Relaxed structures from a DFT study of an adlayer of CHC on Al/Co-terminated CoAl(110)

They can include metastable forms and reference structures, such as a clean host or a free molecule. Learned potentials proposed many of the starting structures, and made any amorphous part.

A slab (Al32C14Co32H7), relaxed in rev-vdW-DF2 with the first 32 atoms held:
85
Lattice="9.8332 0 0 -3.2777 9.2708 0 0 0 25" pbc="T T F"
Al 0 0 6
Co 2.458 0 6
Al 4.917 0 6
Co 7.375 0 6
Co -0.819 2.318 6
Al 1.639 2.318 6
Co 4.097 2.318 6
Al 6.555 2.318 6
Al -1.639 4.635 6
Co 0.819 4.635 6
Al 3.278 4.635 6
Co 5.736 4.635 6
Co -2.458 6.953 6
Al 0 6.953 6
Co 2.458 6.953 6
Al 4.917 6.953 6
Co 0.819 1.159 8.007
Al 3.278 1.159 8.007
Co 5.736 1.159 8.007
Al 8.194 1.159 8.007
Al 0 3.477 8.007
Co 2.458 3.477 8.007
Al 4.917 3.477 8.007
Co 7.375 3.477 8.007
Co -0.819 5.794 8.007
Al 1.639 5.794 8.007
Co 4.097 5.794 8.007
Al 6.555 5.794 8.007
Al -1.639 8.112 8.007
Co 0.819 8.112 8.007
Al 3.278 8.112 8.007
Co 5.736 8.112 8.007
Al 4.908 0.032 9.948
Co 7.383 0.013 9.987
Co -0.797 2.313 10.041
Al 1.671 2.299 10.026
Al 6.566 2.345 9.961
Al 8.197 4.615 9.999
Al 3.277 4.655 10.002
Al -0.011 6.947 9.991
Co 2.435 6.963 10.003
Al 4.902 6.959 10.024
Al 6.544 9.23 9.957
Co 4.104 2.359 10.064
Co 0.816 4.604 10.06
Co 5.723 4.65 10.082
Co 7.369 6.932 10.076
Co -0.847 9.26 10.057
Co 5.72 1.204 11.932
Al 3.204 8.216 11.916
Co 0.602 0.961 12.023
Al 3.349 1.128 12.035
Al 8.105 1.216 11.983
Al 0.162 3.341 12.047
Al 6.563 5.773 12.045
Al 1.501 5.857 11.976
Co 0.906 8.236 11.983
Al 5.026 3.478 12.135
Co 3.861 5.847 12.148
Al -1.524 7.968 12.069
Co 5.672 8.288 12.137
Co 7.423 3.506 12.212
Co 2.595 3.704 12.173
Co -0.95 5.543 12.176
C 1.621 2.141 12.939
C 0.021 6.85 13.091
C 6.662 2.268 13.333
C 5.401 6.608 13.283
C -2.625 8.771 13.414
C -0.9 4.015 13.492
C 3.962 4.376 13.491
C 4.343 7.397 13.45
C 9.428 0.302 13.592
C 2.793 5.057 13.612
C 2.722 2.188 13.666
C 7.861 4.796 13.69
C 0.437 7.899 13.783
C 6.073 1.3 13.943
H 3.848 7.754 14.362
H 8.93 0.743 14.461
H 7.3 5.165 14.549
H 2.24 5.441 14.478
H 3.075 2.406 14.669
H 0.388 8.306 14.793
H 5.78 0.818 14.867

A slab (Al32C14Co32H7), relaxed in rev-vdW-DF2 with the first 32 atoms held:
85
Lattice="9.8332 0 0 -3.2777 9.2708 0 0 0 25" pbc="T T F"
Al 0 0 6
Co 2.458 0 6
Al 4.917 0 6
Co 7.375 0 6
Co -0.819 2.318 6
Al 1.639 2.318 6
Co 4.097 2.318 6
Al 6.555 2.318 6
Al -1.639 4.635 6
Co 0.819 4.635 6
Al 3.278 4.635 6
Co 5.736 4.635 6
Co -2.458 6.953 6
Al 0 6.953 6
Co 2.458 6.953 6
Al 4.917 6.953 6
Co 0.819 1.159 8.007
Al 3.278 1.159 8.007
Co 5.736 1.159 8.007
Al 8.194 1.159 8.007
Al 0 3.477 8.007
Co 2.458 3.477 8.007
Al 4.917 3.477 8.007
Co 7.375 3.477 8.007
Co -0.819 5.794 8.007
Al 1.639 5.794 8.007
Co 4.097 5.794 8.007
Al 6.555 5.794 8.007
Al -1.639 8.112 8.007
Co 0.819 8.112 8.007
Al 3.278 8.112 8.007
Co 5.736 8.112 8.007
Al 4.901 0.04 9.937
Co -0.793 2.276 10.046
Al 1.657 2.304 10.029
Al 6.576 2.334 9.953
Co 4.087 2.364 10.047
Co 0.818 4.629 10.03
Al 8.196 4.61 9.989
Al 3.295 4.674 9.967
Al -0.02 6.95 9.986
Co 2.455 6.969 10.017
Al 4.894 6.958 10.013
Al 6.558 9.23 10.001
Co 4.104 9.262 10.021
Co 5.737 4.646 10.085
Co 7.352 6.914 10.096
Co -0.845 9.268 10.062
Co 5.694 1.237 11.895
Co 0.788 8.305 11.925
Al 8.143 1.136 12.008
Al 0.084 3.369 11.991
Co 2.497 3.811 12.044
Al 1.535 5.917 11.962
Al 3.071 8.272 11.998
Al 3.324 1.218 12.069
Al 5.02 3.451 12.082
Co -0.916 5.5 12.146
Al 6.459 5.808 12.096
Al -1.537 7.933 12.075
Co 0.656 0.921 12.182
Co 7.473 3.416 12.171
Co 3.985 5.809 12.181
Co 5.686 8.144 12.177
C 1.656 2.454 12.949
C 0.019 6.833 13.066
C 6.732 2.183 13.312
C 3.919 4.193 13.443
C 4.105 7.504 13.369
C 7.534 4.962 13.475
C -2.698 8.63 13.452
C 9.348 0.185 13.621
C -1.19 4.202 13.609
C 2.834 4.965 13.601
C 5.163 6.73 13.569
C 2.102 1.415 13.661
C 0.921 7.573 13.685
C 6.119 1.22 13.901
H 8.786 0.486 14.512
H -0.687 3.784 14.488
H 2.291 5.33 14.478
H 5.687 6.359 14.451
H 1.42 7.672 14.648
H 1.989 1.01 14.665
H 5.853 0.68 14.799

A slab (Al32C16Co32H8), relaxed in rev-vdW-DF2 with the first 32 atoms held:
88
Lattice="9.8332 0 0 -3.2777 9.2708 0 0 0 25" pbc="T T F"
Al 0 0 6
Co 2.458 0 6
Al 4.917 0 6
Co 7.375 0 6
Co -0.819 2.318 6
Al 1.639 2.318 6
Co 4.097 2.318 6
Al 6.555 2.318 6
Al -1.639 4.635 6
Co 0.819 4.635 6
Al 3.278 4.635 6
Co 5.736 4.635 6
Co -2.458 6.953 6
Al 0 6.953 6
Co 2.458 6.953 6
Al 4.917 6.953 6
Co 0.819 1.159 8.007
Al 3.278 1.159 8.007
Co 5.736 1.159 8.007
Al 8.194 1.159 8.007
Al 0 3.477 8.007
Co 2.458 3.477 8.007
Al 4.917 3.477 8.007
Co 7.375 3.477 8.007
Co -0.819 5.794 8.007
Al 1.639 5.794 8.007
Co 4.097 5.794 8.007
Al 6.555 5.794 8.007
Al -1.639 8.112 8.007
Co 0.819 8.112 8.007
Al 3.278 8.112 8.007
Co 5.736 8.112 8.007
Al 1.632 2.279 9.945
Al 6.56 2.36 9.941
Co 7.359 0.01 10.045
Co -0.819 2.323 10.018
Co 4.095 2.314 10.041
Co 0.831 4.63 10.046
Al 3.269 4.63 9.966
Al 8.191 4.641 10.012
Co 5.707 4.652 10.043
Al 0.017 6.934 10.038
Co -2.457 6.959 10.026
Al 4.897 6.977 10.045
Co -0.803 9.262 10.044
Al 1.646 9.269 9.968
Al 6.554 9.267 10.016
Co 2.454 6.949 10.104
Al 6.558 5.83 11.934
Al 3.43 1.038 11.984
Al 8.232 1.188 11.952
Co 5.894 1.36 12.004
Co 2.311 3.267 12.013
Al -0.008 3.464 11.965
Al 4.748 3.585 11.993
Al 1.789 5.651 12.022
Al -1.603 8.078 11.956
Al 3.13 8.238 12.024
Co 0.88 1.297 12.14
Co 7.206 3.405 12.126
Co -0.819 5.866 12.203
Co 5.634 8.115 12.221
Co 0.662 7.808 12.433
Co 4.305 6.075 12.481
C 5.014 0.116 13.02
C 3.187 4.51 13.036
C -1.163 4.141 13.3
C -2.64 8.871 13.313
C 2.406 1.807 13.4
C 5.778 2.785 13.401
C 9.45 0.435 13.482
C 7.632 4.958 13.461
C 0.717 6.141 13.537
C 6.882 2.047 13.569
C 1.35 2.586 13.604
C 4.173 7.737 13.567
C -0.363 6.878 13.804
C 5.302 7.056 13.819
C 0.856 9.039 13.905
C 4.032 4.867 13.951
H 8.997 0.77 14.419
H 0.825 3.037 14.446
H 7.125 5.231 14.394
H 7.365 1.669 14.471
H -0.966 7.209 14.646
H 5.911 6.827 14.694
H 0.477 9.125 14.914
H 4.355 4.792 14.981

A slab (Al32C16Co32H8), relaxed in rev-vdW-DF2 with the first 32 atoms held:
88
Lattice="9.8332 0 0 -3.2777 9.2708 0 0 0 25" pbc="T T F"
Al 0 0 6
Co 2.458 0 6
Al 4.917 0 6
Co 7.375 0 6
Co -0.819 2.318 6
Al 1.639 2.318 6
Co 4.097 2.318 6
Al 6.555 2.318 6
Al -1.639 4.635 6
Co 0.819 4.635 6
Al 3.278 4.635 6
Co 5.736 4.635 6
Co -2.458 6.953 6
Al 0 6.953 6
Co 2.458 6.953 6
Al 4.917 6.953 6
Co 0.819 1.159 8.007
Al 3.278 1.159 8.007
Co 5.736 1.159 8.007
Al 8.194 1.159 8.007
Al 0 3.477 8.007
Co 2.458 3.477 8.007
Al 4.917 3.477 8.007
Co 7.375 3.477 8.007
Co -0.819 5.794 8.007
Al 1.639 5.794 8.007
Co 4.097 5.794 8.007
Al 6.555 5.794 8.007
Al -1.639 8.112 8.007
Co 0.819 8.112 8.007
Al 3.278 8.112 8.007
Co 5.736 8.112 8.007
Al 6.554 2.363 9.946
Al 0.014 0.011 9.969
Co 7.354 0.028 10.018
Co -0.825 2.333 10.027
Al 1.631 2.271 9.968
Al 3.268 4.629 9.97
Al 8.186 4.642 10.016
Co 5.701 4.657 10.05
Al 0.025 6.921 10.035
Co -2.443 6.955 10.015
Al 4.903 6.983 10.004
Al 1.654 9.259 9.983
Co 4.087 2.303 10.061
Co 0.826 4.602 10.063
Co 2.458 6.949 10.099
Co -0.793 9.25 10.06
Al 6.514 5.894 11.944
Co 5.769 8.26 11.948
Al 3.446 1.008 12.01
Al 8.221 1.199 11.981
Co 5.919 1.347 12.02
Al -0.012 3.427 12.017
Al 4.745 3.597 11.998
Al 1.804 5.616 12.018
Al -1.591 8.051 12
Al 3.245 8.239 12.032
Co 2.288 3.182 12.087
Co 7.2 3.432 12.129
Co 0.798 1.141 12.201
Co -0.813 5.838 12.183
Co 4.228 6.158 12.325
Co 0.688 7.788 12.403
C 5.062 0.067 13.013
C 3.2 4.508 13.027
C -1.188 4.162 13.326
C 2.354 1.694 13.422
C 5.773 2.777 13.396
C 7.613 5.004 13.445
C -2.748 8.66 13.382
C 9.36 0.256 13.534
C 0.727 6.121 13.513
C 6.905 2.086 13.577
C 1.289 2.461 13.641
C 4.14 4.944 13.823
C -0.347 6.864 13.778
C 4.099 7.297 13.781
C 0.891 8.999 13.892
H 7.096 5.355 14.35
H 8.902 0.611 14.461
H 7.416 1.76 14.485
H 0.756 2.87 14.499
H -0.96 7.188 14.617
H 4.572 4.886 14.814
C 3.855 7.803 14.884
H 0.514 9.073 14.903
H 3.663 8.293 15.817

A slab (Al32C16Co32H8), relaxed in rev-vdW-DF2 with the first 32 atoms held:
88
Lattice="9.8332 0 0 -3.2777 9.2708 0 0 0 25" pbc="T T F"
Al 0 0 6
Co 2.458 0 6
Al 4.917 0 6
Co 7.375 0 6
Co -0.819 2.318 6
Al 1.639 2.318 6
Co 4.097 2.318 6
Al 6.555 2.318 6
Al -1.639 4.635 6
Co 0.819 4.635 6
Al 3.278 4.635 6
Co 5.736 4.635 6
Co -2.458 6.953 6
Al 0 6.953 6
Co 2.458 6.953 6
Al 4.917 6.953 6
Co 0.819 1.159 8.007
Al 3.278 1.159 8.007
Co 5.736 1.159 8.007
Al 8.194 1.159 8.007
Al 0 3.477 8.007
Co 2.458 3.477 8.007
Al 4.917 3.477 8.007
Co 7.375 3.477 8.007
Co -0.819 5.794 8.007
Al 1.639 5.794 8.007
Co 4.097 5.794 8.007
Al 6.555 5.794 8.007
Al -1.639 8.112 8.007
Co 0.819 8.112 8.007
Al 3.278 8.112 8.007
Co 5.736 8.112 8.007
Al 1.639 2.271 9.945
Co 7.36 0.03 10.022
Co -0.82 2.328 9.998
Al 6.552 2.372 9.951
Co 0.826 4.622 10.037
Al 3.273 4.63 9.976
Al 8.184 4.644 10.021
Al 0.013 6.931 10.041
Al 4.903 6.975 10.013
Al -3.271 9.267 10.008
Co -0.8 9.256 10.048
Al 1.65 9.268 9.955
Co 4.099 2.308 10.05
Co 5.712 4.673 10.089
Co 2.445 6.933 10.082
Co 7.364 6.947 10.062
Al 8.232 1.229 11.934
Al 0.025 3.426 11.933
Al 3.483 0.995 11.997
Co 5.912 1.349 12.029
Co 2.329 3.224 12.022
Al 4.741 3.592 12.007
Al 1.737 5.629 12.019
Al -1.572 8.062 11.969
Al 3.149 8.219 11.954
Co 0.905 1.261 12.139
Al 6.565 5.846 12.073
Co 5.531 8.198 12.127
Co 7.216 3.416 12.15
Co -0.819 5.826 12.211
Co 4.157 6.13 12.324
Co 0.691 7.778 12.511
C 3.15 4.492 13.031
C 5.099 0.059 13.061
C -1.081 4.057 13.313
C -2.691 8.832 13.267
C 2.442 1.742 13.405
C 5.761 2.799 13.416
C 9.427 0.425 13.452
C 7.734 4.867 13.536
C 5.604 6.811 13.523
C 6.874 2.075 13.587
C 1.392 2.528 13.61
C 0.683 6.098 13.572
C 4.468 7.548 13.647
C -0.405 6.837 13.823
C 3.907 5.004 13.931
C 0.992 8.949 13.987
H 9.011 0.787 14.396
H 0.866 2.979 14.449
H 7.215 5.201 14.434
H 7.384 1.733 14.489
H 3.942 7.997 14.498
H -1.027 7.169 14.652
H 4.32 5.056 14.927
H 0.637 9.046 15.006

A slab (Al32C16Co32H8), relaxed in rev-vdW-DF2 with the first 32 atoms held:
88
Lattice="9.8332 0 0 -3.2777 9.2708 0 0 0 25" pbc="T T F"
Al 0 0 6
Co 2.458 0 6
Al 4.917 0 6
Co 7.375 0 6
Co -0.819 2.318 6
Al 1.639 2.318 6
Co 4.097 2.318 6
Al 6.555 2.318 6
Al -1.639 4.635 6
Co 0.819 4.635 6
Al 3.278 4.635 6
Co 5.736 4.635 6
Co -2.458 6.953 6
Al 0 6.953 6
Co 2.458 6.953 6
Al 4.917 6.953 6
Co 0.819 1.159 8.007
Al 3.278 1.159 8.007
Co 5.736 1.159 8.007
Al 8.194 1.159 8.007
Al 0 3.477 8.007
Co 2.458 3.477 8.007
Al 4.917 3.477 8.007
Co 7.375 3.477 8.007
Co -0.819 5.794 8.007
Al 1.639 5.794 8.007
Co 4.097 5.794 8.007
Al 6.555 5.794 8.007
Al -1.639 8.112 8.007
Co 0.819 8.112 8.007
Al 3.278 8.112 8.007
Co 5.736 8.112 8.007
Al 0.011 0.025 9.961
Co 7.356 0.035 10.013
Al 1.638 2.268 9.968
Al 6.531 2.358 10.024
Co 9.001 2.35 10.017
Co 0.829 4.603 10.047
Al 3.273 4.624 9.967
Al 8.177 4.648 10.024
Al -0.005 6.907 9.957
Co -2.462 6.965 10.023
Al 4.907 6.98 10.005
Al 1.66 9.257 9.997
Co 4.102 2.307 10.09
Co 5.708 4.678 10.07
Co 2.457 6.934 10.059
Co -0.787 9.25 10.052
Co 5.737 8.297 11.933
Al 3.474 0.993 12.034
Al 8.19 1.243 11.951
Al 0.006 3.446 11.994
Al 4.717 3.639 12.026
Al 1.776 5.653 11.986
Al 6.549 5.915 12.008
Co 0.662 7.88 12.043
Al -1.638 8.113 12.007
Al 3.306 8.166 11.972
Co 2.297 3.182 12.072
Co -0.814 5.917 12.144
Co 0.77 1.193 12.187
Co 7.212 3.498 12.196
Co 5.921 1.403 12.292
Co 4.289 6.124 12.358
C 3.182 4.522 13.024
C 1.663 9.054 13.003
C -1.075 4.232 13.326
C 2.361 1.664 13.419
C 0.716 6.379 13.396
C -2.778 8.785 13.368
C 9.276 0.316 13.506
C 5.732 2.983 13.503
C 7.735 5.05 13.497
C 1.33 2.48 13.634
C -0.306 7.192 13.626
C 6.883 2.339 13.732
C 2.725 9.263 13.73
C 3.193 5.539 13.843
C 5.168 6.654 13.889
H 8.804 0.665 14.429
H 7.187 5.413 14.374
H 0.8 2.883 14.496
H -0.835 7.623 14.474
H 7.474 2.107 14.617
H 3.198 9.161 14.701
H 2.943 5.924 14.821
C 5.531 6.83 15.06
H 5.93 7.079 16.023

A slab (Al32C18Co32H9), relaxed in rev-vdW-DF2 with the first 32 atoms held:
91
Lattice="9.8332 0 0 -3.2777 9.2708 0 0 0 25" pbc="T T F"
Al 0 0 6
Co 2.458 0 6
Al 4.917 0 6
Co 7.375 0 6
Co -0.819 2.318 6
Al 1.639 2.318 6
Co 4.097 2.318 6
Al 6.555 2.318 6
Al -1.639 4.635 6
Co 0.819 4.635 6
Al 3.278 4.635 6
Co 5.736 4.635 6
Co -2.458 6.953 6
Al 0 6.953 6
Co 2.458 6.953 6
Al 4.917 6.953 6
Co 0.819 1.159 8.007
Al 3.278 1.159 8.007
Co 5.736 1.159 8.007
Al 8.194 1.159 8.007
Al 0 3.477 8.007
Co 2.458 3.477 8.007
Al 4.917 3.477 8.007
Co 7.375 3.477 8.007
Co -0.819 5.794 8.007
Al 1.639 5.794 8.007
Co 4.097 5.794 8.007
Al 6.555 5.794 8.007
Al -1.639 8.112 8.007
Co 0.819 8.112 8.007
Al 3.278 8.112 8.007
Co 5.736 8.112 8.007
Al -0.036 6.973 9.934
Co 2.462 0.01 10.007
Co -0.772 2.304 10.036
Al 1.677 2.333 10.026
Al 6.564 2.306 9.955
Al -1.606 4.615 9.971
Al 3.281 4.637 9.992
Al 4.888 6.911 9.957
Co 7.351 6.934 10.004
Al -3.241 9.253 10.006
Co 4.122 9.255 10.043
Al 4.894 0.009 10.067
Co 4.11 2.29 10.133
Co 5.781 4.632 10.094
Co 0.825 4.672 10.056
Co 2.405 6.944 10.053
Al -1.542 8.066 11.918
Al 8.418 1.046 12.019
Co 7.463 3.264 12.014
Al -0.004 3.562 12.021
Co 5.611 7.836 12.021
Al 3.201 8.107 11.987
Co 5.989 1.229 12.07
Co 2.516 3.599 12.063
Al 4.918 3.593 12.103
Al 6.938 5.689 12.082
Co 3.946 5.813 12.121
Co 1.203 1.256 12.18
Al 1.124 6.142 12.155
Al 3.53 1.357 12.943
C -3.244 9.185 12.88
C -1.573 4.528 13.214
C 2.389 5.238 13.251
C 5.556 6.277 13.272
C 2.002 9.226 13.263
C 6.075 2.767 13.387
C 7.152 1.967 13.522
C 1.209 2.688 13.451
C 4.559 7.135 13.53
C 3.45 4.49 13.567
Co -0.994 6.318 13.638
Co 0.456 8.122 13.562
C -2.382 9.195 14.003
C -1.402 8.141 14.197
H 7.68 1.621 14.422
H 3.969 4.205 14.486
C -1.397 4.763 14.51
H 4.088 7.464 14.459
C 1.951 8.697 14.47
C 0.867 3.028 14.608
H 0.792 0.656 14.815
C 3.623 1.709 14.9
C -0.584 7.514 15.081
H -1.495 4.304 15.491
H 2.402 8.63 15.456
H 0.842 3.544 15.55
C 3.696 1.886 16.11
H -0.45 7.53 16.161
H 3.762 2.041 17.169

A slab (Al32C18Co32H9), relaxed in rev-vdW-DF2 with the first 32 atoms held:
91
Lattice="9.8332 0 0 -3.2777 9.2708 0 0 0 25" pbc="T T F"
Al 0 0 6
Co 2.458 0 6
Al 4.917 0 6
Co 7.375 0 6
Co -0.819 2.318 6
Al 1.639 2.318 6
Co 4.097 2.318 6
Al 6.555 2.318 6
Al -1.639 4.635 6
Co 0.819 4.635 6
Al 3.278 4.635 6
Co 5.736 4.635 6
Co -2.458 6.953 6
Al 0 6.953 6
Co 2.458 6.953 6
Al 4.917 6.953 6
Co 0.819 1.159 8.007
Al 3.278 1.159 8.007
Co 5.736 1.159 8.007
Al 8.194 1.159 8.007
Al 0 3.477 8.007
Co 2.458 3.477 8.007
Al 4.917 3.477 8.007
Co 7.375 3.477 8.007
Co -0.819 5.794 8.007
Al 1.639 5.794 8.007
Co 4.097 5.794 8.007
Al 6.555 5.794 8.007
Al -1.639 8.112 8.007
Co 0.819 8.112 8.007
Al 3.278 8.112 8.007
Co 5.736 8.112 8.007
Al 6.555 2.275 9.949
Al 4.916 0.012 9.982
Al 9.822 0.018 9.983
Co 2.437 0.051 10.03
Co -0.799 2.341 10.044
Co 4.077 2.302 10.043
Al 1.657 2.361 9.995
Al 3.258 4.639 9.977
Al 8.187 4.637 9.99
Co 0.79 4.671 10.039
Al 4.905 6.916 10.008
Al -0.027 6.999 10.006
Co 2.468 6.972 10.037
Co 4.12 9.206 10.016
Co 5.75 4.603 10.054
Co 7.374 6.949 10.08
Co 5.816 1.113 11.915
Co 0.833 8.215 11.944
Al 8.246 1.036 11.956
Al 4.844 3.437 12.018
Al -0.118 3.638 12.024
Al 6.661 5.667 12.01
Al 1.535 5.952 11.985
Al -1.826 8.341 11.97
Co 0.99 1.517 12.139
Co 7.278 3.201 12.052
Co 2.48 3.588 12.065
Co 4.024 5.672 12.135
Co 5.509 7.88 12.146
Co -0.715 6.235 12.434
Al 3.393 1.186 12.717
Al 3.109 8.186 12.764
C 9.657 0.039 12.979
C 8.089 4.543 13.059
C 5.855 2.505 13.35
C 5.133 6.336 13.344
C 2.533 5.166 13.389
C -0.533 8.026 13.352
C 6.941 1.738 13.498
C 1.106 2.813 13.511
C 3.529 4.31 13.595
C 0.823 0.439 13.735
C 0.547 7.296 13.651
C 6.151 6.843 13.915
C -1.05 5.175 13.966
H 7.442 1.356 14.396
H 4.073 3.923 14.457
H 1.082 6.987 14.547
H 1.251 0.506 14.729
C 3.588 1.27 14.673
C 0.818 3.152 14.681
H 6.76 7.16 14.746
C 3.288 8.158 14.717
H -0.813 5.282 15.019
H 0.78 3.532 15.684
C 3.733 1.287 15.887
C 3.404 8.186 15.935
H 3.894 1.295 16.947
H 3.495 8.211 17.002

A slab (Al32C18Co32H9), relaxed in rev-vdW-DF2 with the first 32 atoms held:
91
Lattice="9.8332 0 0 -3.2777 9.2708 0 0 0 25" pbc="T T F"
Al 0 0 6
Co 2.458 0 6
Al 4.917 0 6
Co 7.375 0 6
Co -0.819 2.318 6
Al 1.639 2.318 6
Co 4.097 2.318 6
Al 6.555 2.318 6
Al -1.639 4.635 6
Co 0.819 4.635 6
Al 3.278 4.635 6
Co 5.736 4.635 6
Co -2.458 6.953 6
Al 0 6.953 6
Co 2.458 6.953 6
Al 4.917 6.953 6
Co 0.819 1.159 8.007
Al 3.278 1.159 8.007
Co 5.736 1.159 8.007
Al 8.194 1.159 8.007
Al 0 3.477 8.007
Co 2.458 3.477 8.007
Al 4.917 3.477 8.007
Co 7.375 3.477 8.007
Co -0.819 5.794 8.007
Al 1.639 5.794 8.007
Co 4.097 5.794 8.007
Al 6.555 5.794 8.007
Al -1.639 8.112 8.007
Co 0.819 8.112 8.007
Al 3.278 8.112 8.007
Co 5.736 8.112 8.007
Al 3.221 4.614 9.94
Al 0.051 0.004 9.997
Co 2.53 0.019 10.032
Al 4.96 0.017 10.015
Co -0.795 2.317 10.021
Al 1.647 2.324 9.999
Co 4.079 2.283 10.046
Al 6.547 2.306 9.955
Co 5.684 4.639 10.018
Al 8.154 4.64 10.004
Al -0.013 6.981 9.964
Al 4.92 6.952 9.996
Co 0.768 4.66 10.056
Co 7.361 6.948 10.091
Co 2.46 6.957 10.06
Co 4.15 9.261 10.065
Co 7.317 3.35 11.921
Al 8.285 1.193 12.043
Al -0.129 3.522 12.041
Al 4.804 3.463 11.961
Co 3.86 5.549 12.044
Al 6.358 5.742 12.025
Al 1.375 5.936 11.984
Al -1.432 8.117 11.969
Al 3.414 8.056 11.996
Co 1.012 1.135 12.05
Co 2.427 3.487 12.07
Co 5.895 1.239 12.165
Co 0.999 8.403 12.186
Co -1.194 5.601 12.293
Co 6.092 8.28 12.279
Al 3.342 1.292 12.839
C 4.802 6.796 12.977
C -0.044 7.134 13.049
C 1.201 2.67 13.35
C 2.411 5.109 13.344
C 5.614 0.003 13.404
C 5.946 2.919 13.363
C 9.517 0.624 13.454
C 7.079 2.262 13.561
C 3.452 4.326 13.593
C -2.478 9.141 13.587
C 7.538 5.337 13.762
C -0.113 6.055 13.8
C 5.079 7.721 13.836
C 2.153 8.142 13.96
H 7.614 1.877 14.428
C 0.541 2.976 14.376
H 3.985 3.945 14.462
H -1.893 8.814 14.456
C 3.416 1.286 14.804
H 0.099 5.641 14.778
H 2.085 7.431 14.767
H 5.007 8.129 14.836
C 6.956 5.351 14.853
H 0.068 3.194 15.315
H 6.38 5.243 15.752
C 3.46 1.268 16.026
H 3.502 1.255 17.097

A slab (Al32C18Co32H9), relaxed in rev-vdW-DF2 with the first 32 atoms held:
91
Lattice="9.8332 0 0 -3.2777 9.2708 0 0 0 25" pbc="T T F"
Al 0 0 6
Co 2.458 0 6
Al 4.917 0 6
Co 7.375 0 6
Co -0.819 2.318 6
Al 1.639 2.318 6
Co 4.097 2.318 6
Al 6.555 2.318 6
Al -1.639 4.635 6
Co 0.819 4.635 6
Al 3.278 4.635 6
Co 5.736 4.635 6
Co -2.458 6.953 6
Al 0 6.953 6
Co 2.458 6.953 6
Al 4.917 6.953 6
Co 0.819 1.159 8.007
Al 3.278 1.159 8.007
Co 5.736 1.159 8.007
Al 8.194 1.159 8.007
Al 0 3.477 8.007
Co 2.458 3.477 8.007
Al 4.917 3.477 8.007
Co 7.375 3.477 8.007
Co -0.819 5.794 8.007
Al 1.639 5.794 8.007
Co 4.097 5.794 8.007
Al 6.555 5.794 8.007
Al -1.639 8.112 8.007
Co 0.819 8.112 8.007
Al 3.278 8.112 8.007
Co 5.736 8.112 8.007
Al 3.224 4.61 9.944
Al 0.055 0.001 10.005
Co 2.514 0.028 9.998
Al 4.971 0.029 9.964
Co -0.799 2.313 10.042
Al 1.642 2.33 10.004
Co 4.069 2.28 10.04
Al 6.545 2.293 9.977
Co 5.692 4.63 10.032
Al 8.155 4.633 10.024
Al 4.927 6.943 10.001
Al -0.008 6.985 9.968
Co 2.464 6.953 10.048
Co 0.768 4.664 10.071
Co 7.366 6.938 10.092
Co 4.163 9.248 10.064
Co 7.299 3.317 11.97
Al 4.813 3.442 11.97
Co 3.872 5.563 12.038
Al 6.386 5.725 12.044
Al 1.394 5.968 12.005
Al 3.409 8.044 12.003
Al -1.4 8.124 11.955
Co 0.997 8.481 12.042
Co 1.038 1.138 12.066
Co 5.878 1.146 12.102
Al 8.285 1.162 12.073
Al -0.132 3.525 12.062
Co 2.448 3.485 12.08
Co -1.151 5.622 12.313
Co 6.145 8.266 12.322
Al 3.396 1.285 12.926
C 4.824 6.812 12.977
C 0.055 7.221 13.044
C 2.437 5.115 13.345
C 1.22 2.684 13.351
C 5.882 2.746 13.363
C 9.535 0.605 13.475
C 2.182 8.899 13.473
C 7.032 2.128 13.563
C 3.483 4.336 13.592
C -2.428 9.171 13.603
C 7.588 5.231 13.755
C -0.055 6.166 13.812
C 5.358 7.52 13.916
C 0.514 3.026 14.336
H 7.562 1.75 14.438
H 4.013 3.961 14.466
H -1.837 8.835 14.463
C 2.634 8.62 14.605
H 0.136 5.776 14.804
C 3.381 1.346 14.887
C 7.017 5.212 14.855
H 5.474 7.783 14.959
H -0.002 3.259 15.249
H 2.936 8.441 15.618
H 6.444 5.018 15.741
C 3.335 1.386 16.108
H 3.301 1.421 17.178
